Relaxed structures from a DFT study of interstitial H near the interface of amorphous HfO2 on amorphous In3GaZn2O8

They can include metastable forms and reference structures, such as a clean host or a free molecule. Learned potentials proposed many of the starting structures, and made any amorphous part.

A periodic cell (Ga10HHf40In30O160Zn20, charge +1), relaxed in r2SCAN:
261
Lattice="11 0 0 0 11 0 0 0 26.6804" pbc="T T T"
O 4.351 5.732 0.327
In 1.717 9.241 0.267
O 5.059 10.995 0.5
Ga 0.799 4.072 0.744
O 3.478 8.257 0.712
O 10.469 5.377 0.892
In 9.614 1.825 0.955
O 0.404 7.759 1.111
Zn 5.04 1.81 1.158
O 6.999 5.304 1.428
Zn 6.906 7.426 1.462
O 7.409 9.668 1.471
O 8.847 7.345 1.577
In 9.608 9.385 1.792
O 0.567 2.602 1.906
O 0.687 10.194 1.897
In 1.849 0.944 2.006
O 1.926 5.051 1.958
In 4.84 9.512 1.967
In 3.654 6.504 2.109
Zn 7.226 0.396 2.35
O 3.55 2.154 2.424
In 8.878 5.265 2.353
Ga 0.729 6.451 2.411
O 9.229 0.4 2.48
O 6.444 2.287 2.463
Zn 5.949 4.133 2.494
O 9.136 3.195 2.76
O 5.372 7.616 2.757
O 3.105 10.405 2.935
Zn 3.016 3.804 3.293
O 2.113 7.342 3.283
O 4.591 5.022 3.46
O 5.756 10.716 3.543
O 10.496 5.927 3.663
In 1.513 9.24 3.717
Zn 4.199 0.836 3.866
O 10.248 9.081 3.886
Zn 7.748 2.45 3.975
In 10.982 3.371 3.995
O 7.867 5.618 4.236
O 0.684 1.258 4.251
In 9.927 0.117 4.526
In 5.749 6.59 4.677
In 9.223 7.372 4.684
O 1.84 3.961 4.774
O 7.266 8.107 4.842
O 7.982 0.691 4.928
In 6.618 9.944 5.335
O 3.472 1.358 5.504
O 9.764 3.643 5.634
O 7.022 3.099 5.671
O 3.816 6.92 5.666
O 1.828 9.304 5.764
Ga 8.061 4.652 5.863
In 1.516 1.145 6.24
In 2.591 5.268 6.223
O 4.72 9.72 6.321
O 6.3 5.519 6.369
O 10.637 0.038 6.518
Ga 3.337 8.472 6.53
O 9.876 7.943 6.558
Ga 4.237 0.418 6.919
Zn 5.475 3.592 6.882
In 7.607 1.435 6.964
Zn 0.302 9.167 6.991
O 7.449 10.359 7.205
O 5.548 1.577 7.416
O 8.81 5.317 7.441
O 3.805 4.246 7.506
O 0.987 5.538 7.46
In 10.56 3.978 7.668
O 2.706 0.292 7.899
O 0.835 2.258 7.919
Ga 9.129 7.053 7.947
O 9.062 2.329 8.08
Zn 6.339 6.066 8.183
O 2.823 8.092 8.262
In 10.291 0.578 8.568
O 7.519 7.558 8.747
O 6.317 4.083 8.799
O 0.477 9.763 8.861
Zn 1.452 6.721 8.97
In 7.011 9.677 9.098
O 10.403 7.022 9.286
Zn 5.403 1.313 9.434
Zn 2.11 1.941 9.359
In 2.616 9.794 9.526
In 4.294 4.463 9.566
O 4.957 10.378 9.586
O 7.273 1.2 9.697
O 9.037 10.029 9.731
In 8 3.36 9.756
O 10.031 4.243 9.796
O 5.255 6.431 9.828
O 3.967 2.442 9.881
O 2.628 5.652 10.233
Ga 10.496 8.798 10.26
O 10.418 1.202 10.52
O 2.299 0.456 10.738
O 1.33 8.027 10.707
Ga 9.789 5.907 10.782
In 6.995 7.064 11.007
In 3.741 7.201 11.104
O 1.64 2.964 11.19
O 7.992 5.259 11.164
O 6.632 9.094 11.171
In 8.514 0.564 11.251
O 9.155 7.661 11.333
In 10.591 3.034 11.588
O 3.533 9.161 11.606
Ga 5.137 10.131 11.563
Zn 0.752 0.386 11.849
O 8.48 2.691 11.768
In 3.547 1.921 11.929
O 4.046 4.08 12.079
In 2.017 4.794 12.109
O 10.793 9.694 12.079
O 5.424 0.892 12.224
O 10.856 5.241 12.182
O 5.378 6.768 12.54
In 1.336 8.354 12.791
Zn 8.045 4.216 12.901
O 8.057 10.699 13.042
In 9.12 8.797 13.104
O 10.809 1.514 13.155
O 2.572 6.597 13.197
Ga 4.977 5.104 13.254
O 2.6 0.997 13.57
O 5.201 9.86 13.684
O 6.389 4.095 13.791
O 10.703 7.51 13.882
O 1.224 3.938 13.964
Zn 5.86 8.05 13.982
O 7.712 7.694 14.065
Hf 6.356 0.426 14.212
Zn 3.373 10.371 14.333
O 9.186 4.607 14.415
Hf 10.968 5.596 14.383
Zn 9.77 0.727 14.673
Hf 1.177 2.04 14.687
O 2.23 8.774 14.689
O 4.308 5.295 14.994
O 5.188 1.932 15.091
Hf 3.136 6.986 15.341
O 8.074 0.439 15.394
O 0.474 10.952 15.382
Zn 8.279 6.706 15.557
O 10.424 2.435 15.665
O 4.89 7.979 15.673
Hf 5.808 3.896 15.761
O 1.483 5.922 15.844
O 2.458 2.379 16.229
O 5.859 10.775 16.191
O 9.993 5.957 16.267
O 3.112 10.724 16.291
O 7.473 2.804 16.376
Hf 9.242 3.866 16.428
O 6.942 5.449 16.38
Hf 1.358 9.743 16.653
Hf 4.337 1.209 16.846
O 7.636 7.945 17.042
Hf 5.811 8.941 17.196
Hf 7.782 0.917 17.314
O 4.655 3.413 17.349
O 2.517 7.829 17.307
O 10.803 8.293 17.371
O 0.133 4.115 17.598
Hf 0.639 6.422 17.659
O 9.478 10.683 17.652
Hf 2.015 3.318 17.909
O 9.236 2.077 18.244
O 8.613 4.642 18.224
O 5.944 1.284 18.329
Hf 7.063 6.02 18.343
Hf 9.038 8.807 18.321
O 5.299 7.388 18.421
O 4.488 9.905 18.527
O 7.225 10.027 18.525
O 1.289 10.665 18.474
O 3.359 1.887 18.68
O 2.184 5.184 18.726
O 0.891 2.133 19.122
Hf 10.481 0.561 19.218
Hf 3.576 8.144 19.314
Hf 5.228 3.004 19.436
Hf 10.042 3.668 19.425
O 5.97 4.824 19.364
O 10.672 5.864 19.512
O 8.344 7.183 19.48
O 1.459 7.709 19.736
O 9.995 9.482 20.001
Hf 5.912 10.708 20.036
Hf 2.498 0.665 20.077
O 6.799 2.447 20.544
Hf 1.52 5.77 20.635
O 4.513 1.04 20.731
O 9.821 1.931 20.696
O 8.716 4.491 20.744
O 3.61 6.602 20.653
O 2.725 9.692 20.714
O 5.116 9.052 20.917
O 0.638 0.177 21
O 0.484 3.984 21.043
O 4.258 3.689 21.137
Hf 9.292 6.339 21.12
Hf 0.7 9.076 21.17
O 7.349 10.692 21.389
O 2.295 1.91 21.723
O 0.095 6.963 21.899
Hf 7.482 3.497 22.005
Hf 0.304 2.139 22.072
O 8.019 7.607 22.069
Hf 4.387 5.493 22.18
O 6.396 5.212 22.37
O 2.261 5.639 22.542
Hf 4.139 2.134 22.632
Hf 3.915 9.123 22.551
Hf 8.218 9.517 22.631
O 1.958 8.568 22.808
O 10.234 9.376 22.79
O 4.207 0.015 23.105
O 8.835 5.366 23.091
O 8.944 2.599 23.239
O 6.191 2.383 23.326
O 4.806 7.362 23.268
O 4.034 4.058 23.634
O 0.602 0.662 23.72
O 0.45 3.246 23.815
Hf 7.234 6.604 23.764
Hf 1.312 6.886 23.782
O 7.258 8.664 24.241
O 8.637 10.883 24.229
O 3.217 1.811 24.549
Hf 9.739 4.194 24.521
Hf 7.619 1.663 24.628
Hf 10.525 10.222 24.679
O 3.731 9.182 24.842
O 6.136 0.232 24.932
O 10.914 5.91 24.89
O 5.742 5.804 24.993
O 2.786 6.312 25.053
Hf 4.114 0.091 25.242
O 0.589 8.485 25.238
Hf 1.17 1.868 25.265
O 8.013 3.508 25.442
H 5.418 2.661 25.488
Hf 3.704 4.474 25.545
O 8.368 6.279 25.498
Hf 4.508 7.416 25.59
Hf 7.286 9.902 26.071
O 10.845 0.545 26.195
O 10.577 3.103 26.186
O 9.285 9.142 26.21
O 5.197 3.116 26.315
O 2.135 3.521 26.264
Zn 6.918 4.876 26.259
Hf 10.023 7.108 26.353
O 2.385 0.298 26.504
O 7.958 0.96 26.598
O 6.055 8.29 26.552

A periodic cell (Ga10HHf40In30O160Zn20, charge +1), relaxed in r2SCAN:
261
Lattice="11 0 0 0 11 0 0 0 26.6804" pbc="T T T"
In 1.695 9.302 0.268
O 4.383 5.878 0.402
O 4.992 0.032 0.506
Ga 0.852 4.099 0.718
O 3.452 8.33 0.738
O 10.51 5.406 0.906
In 9.58 1.865 0.977
Zn 5.03 1.885 1.104
O 0.372 7.82 1.123
O 6.992 5.319 1.436
Zn 6.883 7.414 1.453
O 7.41 9.687 1.476
O 8.834 7.35 1.576
In 9.603 9.398 1.798
O 0.563 2.657 1.906
O 1.96 5.088 1.932
O 0.69 10.245 1.902
In 4.836 9.552 1.981
In 1.825 0.996 2.116
In 3.644 6.576 2.179
Zn 7.215 0.431 2.315
In 8.869 5.277 2.344
O 3.545 2.181 2.441
Ga 0.712 6.462 2.376
O 9.227 0.416 2.486
O 6.409 2.284 2.513
Zn 5.914 4.13 2.458
O 9.118 3.21 2.762
O 5.378 7.662 2.786
O 3.105 10.437 2.971
Zn 3.025 3.841 3.291
O 2.065 7.351 3.307
O 4.599 5.052 3.468
O 5.771 10.733 3.549
O 10.503 5.913 3.652
In 1.511 9.261 3.723
Zn 4.244 0.89 3.856
O 10.253 9.099 3.888
Zn 7.729 2.457 3.985
In 10.978 3.433 3.988
O 0.692 1.289 4.236
O 7.887 5.634 4.247
In 9.931 0.142 4.523
In 5.775 6.601 4.681
In 9.24 7.378 4.682
O 1.846 3.984 4.772
O 7.991 0.706 4.946
O 7.288 8.117 4.862
In 6.632 9.956 5.332
O 3.486 1.375 5.5
O 9.775 3.656 5.641
O 7.035 3.109 5.691
O 3.828 6.932 5.658
O 1.842 9.314 5.77
Ga 8.073 4.662 5.87
In 1.531 1.17 6.231
In 2.606 5.283 6.221
O 4.735 9.727 6.326
O 6.311 5.527 6.373
O 10.66 0.055 6.509
Ga 3.351 8.482 6.529
O 9.897 7.945 6.558
Ga 4.246 0.427 6.909
Zn 5.483 3.598 6.881
In 7.617 1.44 6.977
Zn 0.314 9.179 6.985
O 7.463 10.363 7.209
O 5.556 1.581 7.418
O 3.814 4.252 7.505
O 8.819 5.323 7.452
O 1.001 5.547 7.46
In 10.574 3.987 7.671
O 2.717 0.306 7.896
O 0.849 2.269 7.918
Ga 9.143 7.061 7.947
O 9.078 2.335 8.085
Zn 6.356 6.071 8.184
O 2.845 8.097 8.265
In 10.31 0.586 8.563
O 6.33 4.086 8.802
O 7.534 7.563 8.751
O 0.492 9.768 8.859
Zn 1.465 6.728 8.967
In 7.023 9.68 9.097
O 10.417 7.029 9.286
Zn 5.412 1.313 9.431
Zn 2.126 1.945 9.355
In 2.631 9.804 9.517
In 4.308 4.463 9.563
O 4.963 10.378 9.591
O 7.283 1.202 9.694
O 9.052 10.032 9.73
In 8.014 3.366 9.754
O 10.048 4.248 9.799
O 5.27 6.434 9.822
O 3.981 2.444 9.883
O 2.642 5.653 10.232
Ga 10.511 8.802 10.257
O 10.435 1.203 10.519
O 2.313 0.458 10.739
O 1.347 8.026 10.706
Ga 9.806 5.912 10.78
In 7.01 7.067 11.003
In 3.752 7.212 11.079
In 8.528 0.568 11.245
O 1.653 2.964 11.19
O 8.008 5.263 11.162
O 6.641 9.094 11.169
O 9.17 7.665 11.333
In 10.606 3.035 11.587
O 3.541 9.161 11.616
Ga 5.146 10.13 11.561
Zn 0.764 0.388 11.847
O 8.496 2.693 11.765
In 3.56 1.921 11.93
O 4.056 4.078 12.079
In 2.031 4.795 12.105
O 10.811 9.694 12.079
O 5.436 0.889 12.225
O 10.872 5.246 12.182
O 5.379 6.769 12.529
In 1.352 8.354 12.79
Zn 8.069 4.221 12.896
O 8.071 10.699 13.035
In 9.136 8.799 13.102
O 10.821 1.513 13.156
Ga 4.99 5.104 13.245
O 2.564 6.586 13.217
O 2.615 0.996 13.575
O 5.212 9.855 13.681
O 6.408 4.098 13.775
O 10.717 7.514 13.888
O 1.235 3.93 13.961
Zn 5.87 8.044 13.968
O 7.723 7.694 14.056
Hf 6.371 0.416 14.204
Zn 3.386 10.366 14.333
O 9.209 4.606 14.411
Hf 10.991 5.598 14.381
Zn 9.784 0.722 14.673
Hf 1.189 2.038 14.686
O 2.243 8.769 14.696
O 4.328 5.287 14.99
O 5.211 1.929 15.076
Hf 3.142 6.968 15.34
O 8.088 0.423 15.391
O 0.485 10.942 15.381
Zn 8.304 6.705 15.542
O 10.437 2.427 15.675
Hf 5.837 3.893 15.743
O 4.899 7.965 15.659
O 1.499 5.897 15.855
O 2.471 2.388 16.229
O 5.865 10.765 16.184
O 10.012 5.954 16.267
O 3.123 10.728 16.295
O 7.497 2.795 16.368
Hf 9.259 3.87 16.424
O 6.978 5.437 16.364
Hf 1.374 9.729 16.642
Hf 4.352 1.219 16.829
O 7.647 7.932 17.034
Hf 5.813 8.921 17.177
Hf 7.793 0.91 17.307
O 4.691 3.401 17.329
O 2.527 7.807 17.306
O 10.82 8.285 17.368
O 0.134 4.106 17.611
Hf 0.66 6.416 17.67
O 9.485 10.675 17.654
Hf 2.01 3.31 17.915
O 8.627 4.635 18.223
O 5.955 1.27 18.318
O 9.23 2.061 18.275
Hf 7.088 6.018 18.327
Hf 9.056 8.795 18.31
O 5.313 7.366 18.412
O 4.49 9.865 18.523
O 7.233 10.007 18.508
O 1.29 10.65 18.468
O 3.372 1.893 18.674
O 2.196 5.17 18.74
O 0.892 2.106 19.114
Hf 10.473 0.548 19.233
O 5.99 4.821 19.338
Hf 3.604 8.101 19.338
Hf 5.256 3.013 19.404
Hf 10.044 3.664 19.437
O 10.68 5.86 19.52
O 8.35 7.186 19.481
O 1.483 7.691 19.74
Hf 2.486 0.625 20.025
O 10.011 9.465 19.99
Hf 5.924 10.652 19.999
O 6.802 2.451 20.535
O 4.531 0.996 20.681
O 9.842 1.927 20.726
O 8.718 4.497 20.745
Hf 1.519 5.761 20.655
O 3.623 6.561 20.705
O 2.73 9.671 20.717
O 5.111 9.011 20.907
O 0.647 0.156 21.001
O 0.508 3.969 21.034
O 4.299 3.683 21.142
Hf 9.286 6.352 21.132
Hf 0.702 9.053 21.181
O 7.334 10.664 21.373
O 2.327 1.885 21.665
O 0.092 6.972 21.896
Hf 7.48 3.504 22.008
Hf 0.354 2.126 22.067
O 8.005 7.604 22.094
Hf 4.34 5.458 22.274
O 6.36 5.188 22.425
Hf 4.249 2.038 22.468
O 2.232 5.61 22.578
Hf 3.912 9.106 22.55
Hf 8.183 9.521 22.659
O 1.96 8.557 22.821
O 10.2 9.389 22.794
O 4.226 0.005 23.092
O 8.818 5.364 23.085
O 6.167 2.353 23.264
O 8.862 2.613 23.288
O 4.776 7.357 23.289
O 0.578 0.663 23.741
O 3.96 3.979 23.734
O 0.4 3.232 23.809
Hf 7.22 6.594 23.799
Hf 1.334 6.88 23.841
H 3.272 2.823 24.274
O 7.225 8.655 24.257
O 8.585 10.908 24.255
O 3.108 1.822 24.389
Hf 9.705 4.207 24.526
Hf 7.52 1.707 24.682
Hf 10.483 10.229 24.678
O 6.111 0.205 24.939
O 10.905 5.913 24.9
O 3.737 9.233 24.857
O 5.704 5.802 25.024
O 2.792 6.36 25.102
O 0.575 8.51 25.242
Hf 4.115 0.119 25.257
Hf 1.066 1.873 25.314
O 8.027 3.515 25.496
O 8.365 6.275 25.496
Hf 4.487 7.462 25.618
Hf 3.877 4.488 25.72
Hf 7.288 9.909 26.08
O 10.763 0.559 26.21
O 10.573 3.135 26.205
O 2.182 3.509 26.225
O 9.268 9.142 26.206
Zn 6.79 4.726 26.308
O 2.343 0.367 26.426
O 5.226 3.205 26.416
Hf 10.004 7.117 26.356
O 7.908 0.979 26.641
O 6.043 8.323 26.575

A periodic cell (Ga10HHf40In30O160Zn20, charge -1), relaxed in r2SCAN:
261
Lattice="11 0 0 0 11 0 0 0 26.6804" pbc="T T T"
O 2.351 2.937 0.156
O 4.314 5.556 0.295
In 1.766 9.182 0.29
O 5.084 0.02 0.497
O 3.513 8.163 0.693
Ga 0.9 4.005 0.833
In 9.637 1.864 0.951
O 10.599 5.421 0.966
Zn 5.058 1.905 1.081
O 0.403 7.823 1.17
O 7.004 5.286 1.418
Zn 6.924 7.359 1.395
O 7.423 9.65 1.49
O 8.865 7.343 1.565
In 1.972 1.032 1.677
In 9.631 9.425 1.786
In 4.903 9.471 1.903
O 0.707 10.295 1.858
O 0.509 2.575 2.011
O 1.976 5.035 2.014
In 3.683 6.451 2.079
Zn 7.205 0.427 2.252
In 8.9 5.271 2.318
Ga 0.743 6.444 2.418
O 9.211 0.429 2.49
O 3.614 2.123 2.483
O 6.441 2.285 2.478
Zn 5.96 4.128 2.514
O 5.401 7.573 2.74
O 9.109 3.221 2.773
O 3.139 10.392 2.794
Zn 3.044 3.752 3.332
O 2.138 7.367 3.256
O 4.605 5.006 3.5
O 5.771 10.688 3.528
In 1.544 9.299 3.632
O 10.505 5.94 3.684
Zn 4.175 0.769 3.824
O 10.265 9.102 3.874
Zn 7.733 2.428 3.961
In 10.974 3.361 4.014
O 7.875 5.626 4.228
O 0.614 1.311 4.377
In 9.921 0.125 4.52
In 5.764 6.586 4.656
In 9.236 7.386 4.651
O 1.844 3.965 4.792
O 7.28 8.098 4.9
O 7.98 0.696 4.955
In 6.621 9.95 5.308
O 3.456 1.304 5.481
O 7.031 3.105 5.676
O 9.767 3.681 5.66
O 3.824 6.919 5.672
O 1.832 9.333 5.716
Ga 8.072 4.663 5.851
In 2.592 5.277 6.208
In 1.504 1.119 6.259
O 4.729 9.708 6.333
O 6.299 5.518 6.365
O 9.9 7.912 6.549
Ga 3.324 8.481 6.493
O 10.601 -0.001 6.551
Ga 4.239 0.412 6.894
Zn 5.479 3.601 6.854
In 7.605 1.435 6.956
Zn 0.311 9.161 6.963
O 7.426 10.36 7.209
O 5.54 1.58 7.413
O 3.806 4.239 7.493
O 8.782 5.305 7.475
O 1 5.518 7.478
In 10.558 3.97 7.67
O 2.721 0.296 7.913
O 0.822 2.24 7.943
Ga 9.132 7.046 7.935
O 9.051 2.321 8.094
Zn 6.357 6.059 8.175
O 2.804 8.098 8.232
In 10.281 0.562 8.57
O 6.314 4.078 8.806
O 7.526 7.556 8.753
O 0.482 9.748 8.864
Zn 1.458 6.72 8.961
In 7.005 9.671 9.092
O 10.4 7.014 9.285
Zn 5.392 1.304 9.414
Zn 2.114 1.925 9.357
In 4.294 4.458 9.542
In 2.62 9.785 9.514
O 4.951 10.371 9.6
O 7.259 1.194 9.715
O 9.032 10.018 9.739
In 7.997 3.351 9.754
O 10.033 4.23 9.805
O 5.258 6.431 9.823
O 3.967 2.44 9.887
O 2.635 5.638 10.229
Ga 10.5 8.787 10.251
O 10.411 1.189 10.526
O 2.304 0.441 10.745
O 1.335 8.004 10.702
Ga 9.792 5.898 10.777
In 6.999 7.059 10.998
In 3.745 7.186 11.11
O 1.638 2.949 11.195
O 7.994 5.252 11.167
O 6.635 9.088 11.17
In 8.506 0.553 11.255
O 9.157 7.651 11.335
In 10.589 3.022 11.593
O 3.532 9.147 11.606
Ga 5.137 10.121 11.568
Zn 0.75 0.378 11.846
O 8.478 2.683 11.774
In 3.552 1.914 11.93
O 4.046 4.069 12.094
In 2.019 4.781 12.104
O 10.801 9.681 12.072
O 5.425 0.884 12.234
O 10.861 5.235 12.179
O 5.387 6.761 12.542
In 1.349 8.346 12.78
Zn 8.048 4.212 12.905
In 9.13 8.787 13.102
O 8.066 10.685 13.051
O 10.813 1.501 13.158
O 2.581 6.583 13.182
Ga 4.975 5.099 13.262
O 2.612 0.993 13.575
O 5.209 9.846 13.674
O 6.394 4.1 13.797
O 10.715 7.505 13.875
O 1.224 3.923 13.959
Zn 5.87 8.038 13.992
O 7.723 7.686 14.068
Hf 6.359 0.418 14.22
Zn 3.385 10.364 14.333
O 9.205 4.582 14.41
Hf 10.977 5.59 14.379
Zn 9.782 0.71 14.687
Hf 1.183 2.027 14.692
O 2.247 8.768 14.665
O 4.312 5.296 15.001
O 5.204 1.933 15.091
Hf 3.138 6.992 15.349
O 8.076 0.454 15.399
O 0.483 10.932 15.375
Zn 8.29 6.719 15.578
O 10.436 2.418 15.672
O 4.899 7.975 15.68
Hf 5.819 3.904 15.773
O 1.488 5.912 15.83
O 2.461 2.384 16.228
O 5.853 10.757 16.169
O 10.002 5.957 16.252
O 3.118 10.721 16.283
O 7.485 2.817 16.379
Hf 9.263 3.865 16.431
O 6.938 5.466 16.382
Hf 1.371 9.73 16.667
Hf 4.341 1.209 16.843
O 7.648 7.96 17.043
Hf 5.815 8.944 17.21
Hf 7.795 0.93 17.325
O 4.657 3.416 17.343
O 2.503 7.832 17.27
O 10.804 8.296 17.372
O 0.145 4.12 17.591
Hf 0.658 6.427 17.663
O 9.486 10.69 17.656
Hf 2.026 3.325 17.916
O 9.248 2.09 18.239
O 8.63 4.662 18.21
O 5.945 1.277 18.295
Hf 9.049 8.813 18.342
Hf 7.073 6.028 18.352
O 5.317 7.392 18.434
O 4.5 9.911 18.53
O 7.236 10.037 18.527
O 1.304 10.671 18.458
O 3.369 1.883 18.668
O 2.2 5.198 18.706
O 0.898 2.13 19.109
Hf 10.499 0.565 19.217
O 6 4.804 19.349
Hf 5.246 2.989 19.439
Hf 10.047 3.694 19.432
Hf 3.616 8.157 19.391
O 10.683 5.894 19.495
O 8.338 7.197 19.488
O 1.506 7.73 19.731
O 10.03 9.489 19.995
Hf 2.526 0.661 20.079
Hf 5.93 10.71 20.058
O 6.841 2.402 20.475
Hf 1.542 5.795 20.641
O 4.534 1.04 20.716
O 9.825 1.94 20.7
O 8.726 4.504 20.744
O 3.638 6.582 20.659
O 2.733 9.705 20.738
O 5.104 9.05 20.92
O 0.658 0.182 20.984
O 0.524 3.998 20.977
O 4.325 3.696 21.144
Hf 9.304 6.367 21.145
Hf 0.719 9.08 21.212
O 7.358 10.668 21.405
O 2.322 1.948 21.67
O 0.117 7 21.869
Hf 0.345 2.141 22.019
Hf 7.449 3.485 21.977
O 8.083 7.676 22.089
Hf 4.416 5.501 22.242
O 6.439 5.231 22.387
O 2.266 5.63 22.535
Hf 3.927 9.13 22.616
Hf 4.161 2.172 22.653
Hf 8.265 9.581 22.708
O 1.991 8.555 22.826
O 10.277 9.457 22.821
O 4.15 0.054 23.109
O 8.898 5.425 23.066
O 6.151 2.342 23.23
O 8.736 2.687 23.34
O 4.816 7.342 23.263
O 4.103 4.076 23.649
O 0.671 0.721 23.702
O 0.21 3.243 23.692
Hf 7.324 6.622 23.809
Hf 1.369 6.859 23.846
O 7.343 8.664 24.293
O 8.67 10.987 24.278
O 3.243 1.902 24.568
Hf 9.645 4.28 24.596
Hf 7.466 1.752 24.732
Hf 10.578 10.35 24.727
O 3.867 9.167 24.822
O 6.162 0.15 24.892
H 1.884 3.98 24.901
O 10.954 5.929 24.916
O 5.882 5.863 25.025
O 2.806 6.307 25.074
Hf 4.145 0.109 25.244
Hf 1.195 2.118 25.158
O 0.602 8.52 25.247
O 8.492 6.25 25.476
O 8.059 3.509 25.636
Hf 3.648 4.116 25.611
Hf 4.525 7.302 25.576
Hf 7.306 9.9 26.092
O 10.875 0.74 26.183
O 5.298 2.997 26.197
O 10.694 3.278 26.198
O 9.334 9.197 26.241
Zn 6.592 4.593 26.334
O 2.417 0.123 26.41
Hf 10.077 7.139 26.365
O 6.043 8.3 26.579
O 7.93 0.954 26.669
